Relaxed structures from a DFT study of these cases, among others:
- the reaction Sn(acac)3* + F* + Hacac(g) → Sn(acac)4* + HF(g) at a top Sn atom (originally bonded to 6 F) on SnF4(001)
- the reaction Sn(acac)4* → Sn vacancy + Sn(acac)4(g) at a top Sn atom (originally bonded to 6 F) on SnF4(001)
- the reaction Sn* + 4 F* → Sn vacancy + SnF4(g) at a top Sn atom (originally bonded to 6 F) on SnF4(001)
- the reaction Sn* + 4 F* + 4 Hacac(g) → Sn vacancy + Sn(acac)4(g) + 4 HF(g) at a top Sn atom (originally bonded to 6 F) on SnF4(001)
- the etch reaction SnF4(s) + 4 Hacac(g) → Sn(acac)4(g) + 4 HF(g) of bulk SnF4 (I4/mmm)
- the reaction Sn(acac)3* + F* + Sn(acac)2(g) → Sn(acac)4* + SnF(acac)(g) at a top Sn atom (originally bonded to 6 F) on SnF4(001)
- the reaction Sn* + 4 F* + 4 Sn(acac)2(g) → Sn vacancy + Sn(acac)4(g) + 4 SnF(acac)(g) at a top Sn atom (originally bonded to 6 F) on SnF4(001)
- a top Sn atom (originally bonded to 6 F) carrying 3 acac (the surface has 3 F fewer) on SnF4(001)

They can include metastable forms and reference structures, such as a clean host or a free molecule. Learned potentials proposed many of the starting structures, and made any amorphous part.

A slab (C20F116H28O8Sn30), relaxed in r2SCAN+rVV10 with the first 40 atoms held:
202
Lattice="12.8433 0 0 0.0001 12.8432 0 0 0 30" pbc="T T F"
F 6.421 -0.001 6
F 2.568 1.284 6
F 11.558 2.568 6
F 7.705 3.852 6
F 3.853 5.136 6
F 0 6.421 6
F 8.99 7.705 6
F 5.137 8.99 6
F 1.284 10.274 6
F 10.274 11.558 6
Sn 6.421 -0.001 7.871
F 4.495 0.642 7.851
F 10.916 0.641 7.852
Sn 2.568 1.284 7.872
F 0.641 1.926 7.852
F 7.064 1.926 7.851
Sn 11.558 2.568 7.872
F 3.21 3.21 7.852
F 9.632 3.211 7.852
Sn 7.705 3.852 7.872
F 5.779 4.495 7.852
F 12.201 4.494 7.852
Sn 3.852 5.137 7.872
F 1.926 5.779 7.852
F 8.348 5.779 7.852
Sn -0.001 6.421 7.871
F 4.495 7.063 7.851
F 10.916 7.063 7.852
Sn 8.99 7.705 7.872
F 0.642 8.347 7.852
F 7.063 8.348 7.852
Sn 5.137 8.989 7.872
F 3.21 9.632 7.852
F 9.633 9.632 7.852
Sn 1.284 10.274 7.872
F 5.779 10.916 7.852
F 12.201 10.916 7.852
Sn 10.274 11.558 7.872
F 1.927 12.2 7.852
F 8.348 12.2 7.852
F 0.014 0.016 9.777
F 6.418 0 9.76
F 2.579 1.281 9.763
F 8.959 1.314 9.836
F 11.553 2.575 9.76
F 1.287 3.844 9.811
F 7.7 3.85 9.762
F 3.861 5.128 9.761
F 10.262 5.12 9.825
F 6.43 6.438 9.832
F 12.841 6.417 9.76
F 2.574 7.7 9.818
F 8.988 7.702 9.761
F 5.136 8.998 9.763
F 11.568 8.974 9.757
F 1.295 10.276 9.759
F 7.664 10.273 9.813
F 10.263 11.563 9.762
F 5.158 2.536 9.864
F 3.889 11.573 9.862
F 10.927 0.674 11.635
Sn 11.566 8.988 11.647
F 9.63 9.605 11.618
F 12.233 10.906 11.611
Sn 0.003 0.002 11.668
Sn 8.994 1.285 11.726
F 0.617 1.931 11.703
F 3.208 3.214 11.702
Sn 1.285 3.852 11.701
F 5.807 4.491 11.71
F 12.197 4.486 11.692
Sn 10.275 5.136 11.714
F 1.92 5.782 11.689
F 8.356 5.781 11.71
Sn 6.424 6.422 11.722
F 4.495 7.052 11.7
F 10.938 7.062 11.685
Sn 2.574 7.701 11.709
F 0.642 8.351 11.686
F 7.054 8.363 11.738
F 3.194 9.631 11.696
Sn 7.71 10.272 11.701
F 1.918 12.205 11.693
F 8.278 12.224 11.676
F 4.557 0.618 11.809
F 7.063 1.891 11.823
Sn 5.137 2.572 11.752
F 9.619 3.207 11.755
F 5.798 10.947 11.82
Sn 3.849 11.554 11.75
F 10.304 11.551 13.314
F 11.536 9.053 13.541
F 9.051 1.107 13.62
F 2.474 1.302 13.588
F 11.512 2.545 13.649
F 5.119 2.631 13.632
F 1.252 3.896 13.588
F 3.841 5.198 13.617
F 10.33 5.164 13.601
F 6.457 6.412 13.607
F 0.019 6.455 13.642
F 2.516 7.73 13.597
F 9.023 7.714 13.573
F 5.084 8.913 13.634
F 7.859 10.347 13.593
F 3.749 11.506 13.629
F 12.745 12.786 13.559
F 7.815 3.852 13.729
F 1.168 10.298 13.683
Sn 10.246 11.573 15.185
F 4.479 0.654 15.517
Sn 2.701 1.293 15.484
F 0.692 1.919 15.491
Sn 11.629 2.545 15.535
F 3.156 3.304 15.521
Sn 3.895 5.184 15.509
Sn 0.023 6.43 15.528
F 10.937 7.063 15.529
Sn 9.003 7.683 15.46
F 7.097 8.296 15.531
Sn 5.165 9.097 15.531
F 9.752 9.632 15.472
F 5.831 10.868 15.528
F 11.008 0.563 15.569
Sn 7.714 3.74 15.629
F 12.258 4.487 15.584
F 5.81 4.551 15.551
F 8.437 5.75 15.59
F 1.956 5.859 15.603
F 4.509 7.105 15.557
F 0.57 8.396 15.614
Sn 1.268 10.316 15.564
F 1.813 12.24 15.609
F 9.738 3.249 15.709
F 3.144 9.613 15.652
F 12.066 10.948 15.692
F 7.207 1.923 15.772
F 8.925 11.978 16.443
H 6.534 12.798 16.828
H 6.64 6.436 17.197
F 9.101 7.834 17.341
F 2.513 1.394 17.376
F 11.719 2.497 17.419
F 3.875 5.143 17.4
F 12.802 6.415 17.412
F 5.157 8.862 17.417
F 1.135 10.326 17.447
O 7.671 3.983 17.592
H 5.086 12.604 17.814
C 6.172 12.577 17.832
H 6.527 11.576 18.086
C 6.843 6.14 18.226
C 7.878 5.075 18.299
H 11.107 9.817 18.402
H 9.366 10.225 18.391
H 5.902 5.723 18.597
H 12.457 11.747 18.585
C 6.743 0.711 18.787
H 7.108 7.023 18.8
O 8.013 0.602 18.969
C 10.278 10.205 18.993
H 4.892 1.7 19.082
H 0.61 2.038 19.08
C 8.967 5.178 19.132
O 9.541 2.914 19.244
C 11.714 12.256 19.183
H 1.298 0.426 19.278
C 5.926 1.665 19.399
H 11.905 4.371 19.442
C 9.835 4.115 19.502
C 10.539 11.582 19.513
H 9.152 6.147 19.574
C 0.608 1.147 19.709
C 12.062 0.615 19.8
H 10.082 9.528 19.826
H 4.515 3.724 20.215
C 11.115 4.446 20.198
C 6.357 2.6 20.334
O 9.643 12.044 20.303
O 11.258 1.312 20.516
Sn 9.141 1.257 20.556
H 11.12 5.462 20.588
H 0.941 1.444 20.705
C 5.411 3.653 20.83
O 7.524 2.642 20.858
H 5.925 4.615 20.851
H 11.337 3.717 20.974
O 7.953 0.164 21.936
H 5.124 3.422 21.86
O 9.73 2.312 22.279
H 5.569 12.593 22.964
C 7.528 0.548 23.073
C 9.07 2.456 23.366
C 6.423 12.557 23.643
H 9.334 4.53 23.668
H 6.749 11.516 23.683
C 8.02 1.645 23.789
C 9.526 3.602 24.213
H 10.605 3.537 24.361
H 6.119 0.044 24.633
H 7.565 1.869 24.743
H 9.02 3.638 25.175

A slab (C20F116H28O8Sn30), relaxed in r2SCAN+rVV10 with the first 40 atoms held:
202
Lattice="12.8433 0 0 0.0001 12.8432 0 0 0 30" pbc="T T F"
F 6.421 -0.001 6
F 2.568 1.284 6
F 11.558 2.568 6
F 7.705 3.852 6
F 3.853 5.136 6
F 0 6.421 6
F 8.99 7.705 6
F 5.137 8.99 6
F 1.284 10.274 6
F 10.274 11.558 6
Sn 6.421 -0.001 7.871
F 4.495 0.642 7.851
F 10.916 0.641 7.852
Sn 2.568 1.284 7.872
F 0.641 1.926 7.852
F 7.064 1.926 7.851
Sn 11.558 2.568 7.872
F 3.21 3.21 7.852
F 9.632 3.211 7.852
Sn 7.705 3.852 7.872
F 5.779 4.495 7.852
F 12.201 4.494 7.852
Sn 3.852 5.137 7.872
F 1.926 5.779 7.852
F 8.348 5.779 7.852
Sn -0.001 6.421 7.871
F 4.495 7.063 7.851
F 10.916 7.063 7.852
Sn 8.99 7.705 7.872
F 0.642 8.347 7.852
F 7.063 8.348 7.852
Sn 5.137 8.989 7.872
F 3.21 9.632 7.852
F 9.633 9.632 7.852
Sn 1.284 10.274 7.872
F 5.779 10.916 7.852
F 12.201 10.916 7.852
Sn 10.274 11.558 7.872
F 1.927 12.2 7.852
F 8.348 12.2 7.852
F 0.013 0.013 9.779
F 6.418 0 9.76
F 2.579 1.281 9.763
F 8.961 1.312 9.832
F 11.552 2.574 9.76
F 1.288 3.846 9.811
F 7.702 3.85 9.762
F 3.861 5.129 9.761
F 10.264 5.122 9.822
F 6.431 6.44 9.834
F 12.841 6.418 9.76
F 2.575 7.7 9.816
F 8.989 7.704 9.761
F 5.136 8.998 9.762
F 11.567 8.975 9.761
F 1.295 10.275 9.759
F 7.666 10.273 9.82
F 10.262 11.562 9.762
F 5.157 2.535 9.86
F 3.889 11.573 9.861
F 10.926 0.668 11.637
F 9.63 9.606 11.627
F 12.227 10.908 11.617
Sn 0.004 0.003 11.669
Sn 8.995 1.285 11.722
F 0.618 1.931 11.695
Sn 5.138 2.573 11.748
F 3.208 3.212 11.7
F 9.626 3.206 11.75
Sn 1.286 3.851 11.701
F 5.805 4.492 11.701
F 12.199 4.487 11.69
Sn 10.277 5.136 11.711
F 1.923 5.78 11.691
F 8.359 5.786 11.707
Sn 6.426 6.422 11.724
F 4.498 7.057 11.704
F 10.937 7.063 11.687
Sn 2.576 7.701 11.707
F 0.643 8.351 11.687
F 7.056 8.361 11.742
Sn 11.567 8.988 11.65
F 3.2 9.629 11.697
Sn 7.711 10.272 11.709
Sn 3.85 11.554 11.75
F 1.919 12.204 11.691
F 8.28 12.223 11.683
F 4.553 0.62 11.81
F 7.063 1.889 11.815
F 5.799 10.95 11.82
F 10.291 11.55 13.339
F 11.538 9.053 13.544
F 9.052 1.126 13.615
F 2.456 1.305 13.588
F 11.546 2.539 13.647
F 5.121 2.634 13.628
F 1.256 3.894 13.588
F 3.855 5.189 13.613
F 10.331 5.159 13.598
F 0.016 6.448 13.638
F 6.457 6.408 13.61
F 2.522 7.729 13.595
F 9.023 7.714 13.586
F 7.85 10.344 13.602
F 3.751 11.505 13.628
F 12.75 12.783 13.56
F 7.794 3.87 13.699
F 5.103 8.924 13.651
F 1.176 10.297 13.672
Sn 10.253 11.561 15.209
F 4.483 0.647 15.486
Sn 2.705 1.285 15.481
F 0.695 1.918 15.531
Sn 11.631 2.541 15.535
F 3.161 3.296 15.52
Sn 3.896 5.178 15.505
Sn 0.028 6.426 15.524
F 10.941 7.054 15.531
Sn 9.008 7.674 15.474
F 9.758 9.62 15.49
F 11.011 0.558 15.559
F 9.736 3.242 15.644
Sn 7.72 3.737 15.599
F 5.812 4.536 15.577
F 12.265 4.483 15.595
F 8.439 5.739 15.583
F 1.961 5.855 15.583
F 4.519 7.095 15.552
F 7.104 8.287 15.552
F 0.572 8.395 15.595
Sn 5.175 9.092 15.55
F 3.154 9.605 15.645
Sn 1.28 10.308 15.553
F 5.838 10.865 15.584
F 1.815 12.235 15.604
F 7.21 1.92 15.727
F 12.08 10.942 15.694
F 8.969 11.958 16.509
H 6.532 0.092 16.894
H 6.667 6.338 17.152
F 2.545 1.368 17.377
F 11.65 2.49 17.42
F 3.855 5.138 17.395
F 12.828 6.436 17.407
F 9.104 7.792 17.358
F 5.146 8.832 17.432
F 1.157 10.311 17.437
O 7.771 3.925 17.572
C 6.14 12.682 17.88
H 5.06 12.807 17.86
H 6.401 11.638 18.063
C 6.815 6.051 18.191
C 7.841 4.983 18.344
H 11.58 9.911 18.307
H 9.796 10.107 18.344
H 5.856 5.643 18.526
H 12.731 11.948 18.586
H 7.053 6.938 18.771
C 6.786 0.686 18.909
C 10.722 10.182 18.92
O 8.037 0.451 19.084
H 0.541 2.31 19.133
C 11.939 12.36 19.196
H 1.403 0.784 19.323
H 5.023 1.8 19.262
O 9.405 2.793 19.448
C 8.777 5.05 19.353
C 10.835 11.562 19.482
C 6.041 1.654 19.596
H 10.626 9.463 19.736
C 12.157 0.739 19.839
C 0.638 1.419 19.758
C 9.578 3.983 19.835
H 8.854 5.994 19.874
O 9.878 11.9 20.269
H 11.594 4.045 20.438
O 11.288 1.333 20.567
C 6.487 2.443 20.65
Sn 9.196 1.005 20.686
H 4.66 3.596 20.662
H 0.93 1.744 20.758
C 10.619 4.295 20.864
O 7.624 2.345 21.238
C 5.59 3.503 21.217
H 6.121 4.457 21.205
H 10.609 5.344 21.152
H 10.497 3.656 21.74
O 7.893 12.522 21.766
H 5.372 3.272 22.263
O 9.788 1.563 22.617
H 5.514 11.892 22.554
C 7.456 12.652 22.948
H 6.623 10.727 23.251
C 6.299 11.769 23.303
C 9.104 1.486 23.703
C 7.991 0.682 23.908
H 5.905 11.976 24.295
H 9.516 3.401 24.507
C 9.62 2.356 24.807
H 7.524 0.71 24.882
H 10.686 2.169 24.944
H 9.092 2.196 25.744

A slab (C20F116H28O8Sn30), relaxed in r2SCAN+rVV10 with the first 40 atoms held:
202
Lattice="12.8433 0 0 0.0001 12.8432 0 0 0 30" pbc="T T F"
F 6.421 -0.001 6
F 2.568 1.284 6
F 11.558 2.568 6
F 7.705 3.852 6
F 3.853 5.136 6
F 0 6.421 6
F 8.99 7.705 6
F 5.137 8.99 6
F 1.284 10.274 6
F 10.274 11.558 6
Sn 6.421 -0.001 7.871
F 4.495 0.642 7.851
F 10.916 0.641 7.852
Sn 2.568 1.284 7.872
F 0.641 1.926 7.852
F 7.064 1.926 7.851
Sn 11.558 2.568 7.872
F 3.21 3.21 7.852
F 9.632 3.211 7.852
Sn 7.705 3.852 7.872
F 5.779 4.495 7.852
F 12.201 4.494 7.852
Sn 3.852 5.137 7.872
F 1.926 5.779 7.852
F 8.348 5.779 7.852
Sn -0.001 6.421 7.871
F 4.495 7.063 7.851
F 10.916 7.063 7.852
Sn 8.99 7.705 7.872
F 0.642 8.347 7.852
F 7.063 8.348 7.852
Sn 5.137 8.989 7.872
F 3.21 9.632 7.852
F 9.633 9.632 7.852
Sn 1.284 10.274 7.872
F 5.779 10.916 7.852
F 12.201 10.916 7.852
Sn 10.274 11.558 7.872
F 1.927 12.2 7.852
F 8.348 12.2 7.852
F 11.563 8.97 9.75
F 0.021 0.016 9.765
F 6.417 0.001 9.759
F 2.58 1.28 9.762
F 8.96 1.32 9.819
F 11.555 2.576 9.76
F 1.289 3.842 9.814
F 7.699 3.854 9.762
F 3.86 5.131 9.761
F 10.26 5.118 9.821
F 6.424 6.444 9.848
F 12.841 6.416 9.761
F 2.577 7.702 9.82
F 8.984 7.698 9.76
F 5.133 8.995 9.762
F 1.299 10.274 9.759
F 7.657 10.263 9.818
F 10.263 11.561 9.762
F 5.159 2.541 9.881
F 3.889 11.566 9.878
F 10.931 0.682 11.612
Sn 11.562 8.986 11.639
F 9.618 9.586 11.61
F 12.244 10.899 11.589
F 8.275 12.224 11.646
Sn 0.004 -0.001 11.654
Sn 8.995 1.282 11.709
F 0.637 1.922 11.708
F 3.206 3.2 11.715
Sn 1.285 3.849 11.704
F 5.798 4.493 11.722
F 12.195 4.483 11.687
Sn 10.273 5.134 11.711
F 1.926 5.777 11.691
F 8.355 5.791 11.712
Sn 6.423 6.422 11.737
F 4.495 7.062 11.728
F 10.927 7.063 11.683
Sn 2.57 7.702 11.71
F 0.636 8.345 11.684
F 3.198 9.63 11.715
Sn 7.709 10.274 11.708
F 1.923 12.211 11.701
F 4.559 0.617 11.809
F 7.067 1.89 11.823
Sn 5.137 2.571 11.77
F 9.603 3.208 11.753
F 7.04 8.372 11.764
F 5.802 10.95 11.829
Sn 3.85 11.554 11.767
F 10.315 11.534 13.239
F 11.52 9.057 13.533
F 12.743 12.782 13.543
F 9.051 1.075 13.602
F 11.503 2.552 13.607
F 1.253 3.889 13.591
F 3.84 5.14 13.627
F 10.313 5.165 13.597
F 6.444 6.416 13.622
F 12.836 6.437 13.622
F 2.514 7.72 13.597
F 8.986 7.739 13.593
F 7.875 10.401 13.602
F 3.771 11.522 13.647
F 2.524 1.281 13.652
F 5.129 2.6 13.652
F 7.764 3.88 13.711
F 5.106 8.985 13.691
F 1.172 10.299 13.662
Sn 10.191 11.574 15.107
F 0.653 1.92 15.437
F 10.984 0.556 15.491
Sn 11.596 2.54 15.496
Sn 3.863 5.169 15.52
Sn 12.834 6.416 15.51
F 4.482 7.088 15.505
F 10.908 7.066 15.515
Sn 8.976 7.697 15.481
F 9.715 9.645 15.481
Sn 1.218 10.298 15.546
Sn 2.643 1.269 15.556
F 9.709 3.24 15.619
F 3.167 3.268 15.589
Sn 7.703 3.753 15.612
F 5.787 4.536 15.615
F 12.224 4.48 15.565
F 1.923 5.829 15.572
F 8.416 5.76 15.58
F 7.068 8.304 15.578
F 0.544 8.376 15.555
Sn 5.122 9.085 15.595
F 3.11 9.617 15.648
F 12.018 10.941 15.623
F 1.747 12.225 15.625
F 4.402 0.592 15.732
F 7.184 1.938 15.743
F 5.808 10.848 15.759
F 8.871 12.033 16.347
H 6.639 6.332 17.142
H 5.329 2.071 17.267
F 2.288 1.395 17.426
F 11.645 2.483 17.379
F 3.826 5.185 17.409
F 12.787 6.42 17.392
F 9.087 7.83 17.362
F 1.083 10.253 17.423
F 5.058 8.733 17.461
O 7.825 3.951 17.586
H 6.203 12.63 17.583
H 7.137 10.493 17.745
H 11.731 12.581 17.656
C 6.815 6.061 18.182
H 0.433 0.364 18.297
C 5.326 2.189 18.35
C 7.881 5.033 18.332
C 6.722 0.123 18.472
H 5.874 5.63 18.537
C 12.357 12.675 18.539
H 5.394 3.237 18.632
H 4.372 1.79 18.704
H 7.032 6.963 18.746
H 8.628 10.297 18.716
C 7.589 10.628 18.724
C 6.445 1.403 18.942
H 12.633 11.673 18.877
C 7.521 12.054 19.163
C 8.861 5.184 19.285
H 7.054 10.006 19.446
O 10.327 0.463 19.533
O 9.622 2.962 19.527
C 11.591 0.514 19.619
H 8.935 6.162 19.74
C 9.76 4.197 19.758
O 7.05 1.97 19.933
H 11.827 4.176 20.165
O 8.176 12.324 20.234
H 0.536 1.097 20.624
C 10.927 4.629 20.588
H 11.042 5.71 20.626
C 12.301 1.077 20.695
Sn 8.855 1.398 20.79
H 10.8 4.232 21.598
H 6.636 5.218 21.674
O 8.382 3.215 21.842
C 11.714 1.487 21.875
O 10.446 1.496 22.12
O 7.942 0.588 22.526
C 7.34 3.426 22.545
C 6.938 4.863 22.663
H 0.773 1.901 22.801
C 12.553 1.941 23.028
H 7.802 5.459 22.965
C 6.978 1.084 23.197
C 6.608 2.431 23.194
H 12.275 2.962 23.298
H 6.121 5.014 23.365
H 5.755 12.209 23.393
H 5.752 2.727 23.782
H 12.337 1.314 23.895
C 6.233 0.099 24.045
H 5.482 0.574 24.672
H 6.944 12.397 24.668

A slab (C20F116H28O8Sn30), relaxed in r2SCAN+rVV10 with the first 40 atoms held:
202
Lattice="12.8433 0 0 0.0001 12.8432 0 0 0 30" pbc="T T F"
F 6.421 -0.001 6
F 2.568 1.284 6
F 11.558 2.568 6
F 7.705 3.852 6
F 3.853 5.136 6
F 0 6.421 6
F 8.99 7.705 6
F 5.137 8.99 6
F 1.284 10.274 6
F 10.274 11.558 6
Sn 6.421 -0.001 7.871
F 4.495 0.642 7.851
F 10.916 0.641 7.852
Sn 2.568 1.284 7.872
F 0.641 1.926 7.852
F 7.064 1.926 7.851
Sn 11.558 2.568 7.872
F 3.21 3.21 7.852
F 9.632 3.211 7.852
Sn 7.705 3.852 7.872
F 5.779 4.495 7.852
F 12.201 4.494 7.852
Sn 3.852 5.137 7.872
F 1.926 5.779 7.852
F 8.348 5.779 7.852
Sn -0.001 6.421 7.871
F 4.495 7.063 7.851
F 10.916 7.063 7.852
Sn 8.99 7.705 7.872
F 0.642 8.347 7.852
F 7.063 8.348 7.852
Sn 5.137 8.989 7.872
F 3.21 9.632 7.852
F 9.633 9.632 7.852
Sn 1.284 10.274 7.872
F 5.779 10.916 7.852
F 12.201 10.916 7.852
Sn 10.274 11.558 7.872
F 1.927 12.2 7.852
F 8.348 12.2 7.852
F 0.012 0.015 9.779
F 6.418 0 9.76
F 2.579 1.281 9.763
F 8.959 1.313 9.836
F 11.552 2.574 9.76
F 1.286 3.844 9.811
F 7.7 3.85 9.762
F 3.861 5.128 9.761
F 10.262 5.121 9.824
F 6.43 6.437 9.831
F 12.841 6.417 9.76
F 2.573 7.7 9.818
F 8.988 7.703 9.761
F 5.136 8.998 9.762
F 11.567 8.975 9.759
F 1.294 10.277 9.759
F 7.664 10.274 9.813
F 10.262 11.563 9.762
F 5.156 2.536 9.862
F 3.889 11.573 9.862
F 10.925 0.672 11.637
Sn 11.566 8.988 11.648
F 9.63 9.607 11.619
F 12.23 10.907 11.615
Sn 0.002 0.003 11.669
Sn 8.993 1.286 11.726
F 0.616 1.931 11.701
Sn 5.135 2.572 11.75
F 3.207 3.214 11.702
Sn 1.284 3.852 11.701
F 5.806 4.491 11.708
F 12.197 4.487 11.691
Sn 10.275 5.136 11.713
F 1.918 5.782 11.689
F 8.355 5.78 11.708
Sn 6.423 6.422 11.72
F 4.494 7.052 11.698
F 10.938 7.062 11.685
Sn 2.574 7.701 11.71
F 0.641 8.352 11.687
F 7.054 8.362 11.736
F 3.193 9.631 11.696
Sn 7.71 10.272 11.702
Sn 3.848 11.554 11.75
F 1.917 12.204 11.692
F 8.278 12.223 11.679
F 4.555 0.618 11.809
F 7.062 1.89 11.82
F 9.62 3.207 11.752
F 5.797 10.948 11.821
F 10.3 11.551 13.325
F 11.535 9.051 13.543
F 9.049 1.114 13.619
F 2.471 1.302 13.587
F 11.516 2.545 13.648
F 5.118 2.632 13.629
F 1.25 3.896 13.588
F 3.838 5.204 13.616
F 10.329 5.163 13.6
F 6.456 6.412 13.605
F 0.02 6.456 13.644
F 2.515 7.731 13.598
F 9.024 7.711 13.57
F 5.08 8.909 13.631
F 7.857 10.342 13.594
F 3.746 11.505 13.628
F 12.747 12.786 13.561
F 7.813 3.85 13.725
F 1.166 10.297 13.688
Sn 10.245 11.568 15.196
F 4.481 0.655 15.506
Sn 2.703 1.294 15.482
F 0.693 1.916 15.496
Sn 11.63 2.543 15.534
F 3.155 3.306 15.515
F 5.809 4.548 15.543
Sn 3.895 5.184 15.508
Sn 0.023 6.429 15.53
F 10.936 7.058 15.531
Sn 9.001 7.677 15.456
F 7.097 8.294 15.528
Sn 5.165 9.097 15.527
F 9.752 9.626 15.477
F 5.832 10.868 15.513
F 11.005 0.562 15.567
Sn 7.712 3.734 15.625
F 12.26 4.486 15.587
F 8.433 5.745 15.586
F 1.956 5.861 15.608
F 4.51 7.105 15.561
F 0.569 8.396 15.621
Sn 1.269 10.317 15.569
F 1.816 12.241 15.614
F 9.739 3.249 15.706
F 3.145 9.612 15.654
F 12.067 10.945 15.699
F 7.21 1.915 15.763
F 8.93 11.969 16.461
H 6.519 12.792 16.81
H 6.636 6.434 17.203
F 9.096 7.82 17.338
F 2.531 1.401 17.375
F 11.717 2.493 17.417
F 3.878 5.139 17.399
F 12.796 6.415 17.416
F 5.164 8.87 17.414
F 1.138 10.332 17.452
O 7.657 3.975 17.587
H 5.082 12.571 17.803
C 6.168 12.559 17.815
H 6.538 11.562 18.062
C 6.845 6.135 18.23
C 7.877 5.067 18.294
H 10.915 9.718 18.461
H 9.191 10.178 18.459
H 5.905 5.72 18.607
H 12.31 11.619 18.557
C 6.729 0.698 18.771
H 7.117 7.016 18.804
O 7.998 0.594 18.963
H 4.872 1.681 19.049
H 1.184 0.304 19.075
H 0.561 1.961 19.104
C 8.976 5.165 19.112
C 10.107 10.142 19.055
O 9.543 2.898 19.216
C 11.596 12.159 19.163
H 11.86 4.651 19.32
C 5.905 1.653 19.37
C 9.849 4.098 19.464
C 10.413 11.521 19.543
C 0.554 1.001 19.622
H 9.172 6.132 19.555
C 11.995 0.516 19.75
H 9.9 9.487 19.903
H 4.506 3.742 20.134
C 11.146 4.434 20.124
C 6.329 2.597 20.299
O 9.555 12.022 20.348
O 11.231 1.246 20.48
Sn 9.118 1.267 20.549
H 0.962 1.164 20.622
H 11.52 3.594 20.702
H 11.069 5.334 20.733
O 7.495 2.65 20.823
C 5.371 3.643 20.788
H 5.891 4.598 20.871
H 5.03 3.375 21.792
O 7.977 0.251 22.018
O 9.756 2.421 22.19
C 7.59 0.694 23.148
H 5.608 12.791 23.145
C 9.149 2.605 23.3
H 9.409 4.691 23.531
C 8.114 1.816 23.797
H 6.789 11.696 23.835
C 6.492 12.744 23.786
C 9.646 3.779 24.085
H 10.733 3.726 24.163
H 6.24 0.263 24.78
H 7.697 2.081 24.758
H 9.204 3.835 25.077
